Relaxed surfaces of PtAl3 (Cmcm)

Miller indices refer to the conventional cell with roughly a = 4.1 Å, b = 15.9 Å, c = 4.1 Å. A slab's termination, or an adsorbate's site, needn't be the most stable one. Unless it was free, the lattice is the bulk crystal's, which may come from another functional.

A (010) slab (24 Al and 8 Pt atoms), relaxed in r2SCAN:
32
Lattice="5.9675 0 0 0.141 5.9658 0 0 0 27.5095" pbc="T T F"
Al 1.726 0.235 7.257
Al 4.759 1.235 7.254
Al 2.793 3.248 7.251
Al 5.83 4.244 7.257
Pt 0.794 2.239 8.388
Pt 3.849 5.223 8.388
Al 5.251 0.732 9.929
Al 2.305 3.748 9.929
Al 2.265 0.762 9.979
Al 5.291 3.717 9.979
Pt 3.777 2.241 11.469
Pt 0.865 5.222 11.474
Al 2.252 0.749 12.806
Al 5.233 0.75 12.819
Al 2.323 3.73 12.823
Al 5.304 3.731 12.806
Al 0.793 2.239 14.678
Al 3.779 2.238 14.665
Al 0.863 5.224 14.661
Al 3.849 5.224 14.678
Pt 5.235 0.748 16.015
Pt 2.32 3.732 16.01
Al 0.78 2.227 17.505
Al 3.862 5.237 17.505
Al 3.761 2.257 17.555
Al 0.88 5.207 17.555
Pt 2.251 0.749 19.096
Pt 5.304 3.731 19.096
Al 4.253 1.753 20.23
Al 1.319 2.753 20.227
Al 3.323 4.711 20.227
Al 0.393 5.706 20.233

A (130) slab (24 Al and 8 Pt atoms), relaxed in r2SCAN:
32
Lattice="4.1695 0 0 0 9.915 0 0 0 26.0627" pbc="T T F"
Al 1.042 4.618 7.374
Al 1.042 1.898 7.561
Al 3.127 8.13 7.584
Pt 3.127 5.733 8.136
Pt 1.042 9.379 8.203
Al 3.127 3.338 8.748
Al 3.127 0.645 8.892
Al 1.042 6.912 9.041
Al 1.042 2.087 10.446
Al 3.127 5.663 10.658
Al 1.042 9.233 10.678
Pt 3.127 3.204 11.315
Pt 1.042 6.888 11.672
Al 3.127 0.761 11.884
Al 1.042 4.367 12.23
Al 3.127 8.021 12.342
Al 1.042 9.052 13.721
Al 3.127 2.79 13.833
Al 1.042 6.397 14.179
Pt 3.127 0.269 14.391
Pt 1.042 3.954 14.748
Al 1.042 1.494 15.404
Al 3.127 7.839 15.385
Al 3.127 5.07 15.617
Al 3.127 0.245 17.022
Al 1.042 6.513 17.171
Al 1.042 3.819 17.315
Pt 1.042 1.424 17.926
Pt 3.127 7.694 17.86
Al 3.127 5.26 18.501
Al 1.042 8.943 18.479
Al 3.127 2.54 18.689

A (150) slab (30 Al and 10 Pt atoms), relaxed in r2SCAN:
40
Lattice="4.1695 0 0 0 13.0848 0 0 0 27.5298" pbc="T T F"
Al 1.042 8.898 7.506
Al 3.127 7.356 8.437
Pt 3.127 9.833 8.364
Al 3.127 12.315 8.409
Al 1.042 2.919 9.197
Pt 1.042 0.334 9.336
Al 1.042 10.807 9.541
Al 1.042 5.664 9.553
Al 3.127 1.402 10.127
Pt 3.127 6.516 10.735
Al 3.127 4.019 10.769
Al 3.127 9.102 10.791
Al 1.042 12.588 11.672
Al 1.042 7.429 11.945
Al 1.042 2.247 12.017
Pt 1.042 10.058 12.047
Al 3.127 11.047 12.953
Al 3.127 5.652 13.141
Al 3.127 0.622 13.184
Pt 3.127 3.103 13.167
Al 1.042 8.98 14.346
Al 1.042 3.95 14.389
Pt 1.042 6.499 14.363
Al 1.042 11.64 14.576
Al 3.127 7.355 15.512
Pt 3.127 12.629 15.482
Al 3.127 2.174 15.585
Al 3.127 10.099 15.858
Al 1.042 0.5 16.739
Pt 1.042 3.087 16.795
Al 1.042 5.583 16.76
Al 1.042 8.2 17.403
Al 3.127 3.938 17.977
Al 3.127 11.881 17.989
Pt 3.127 9.268 18.194
Al 3.127 6.684 18.333
Al 1.042 2.246 19.093
Al 1.042 10.373 19.121
Pt 1.042 12.854 19.166
Al 3.127 0.704 20.024
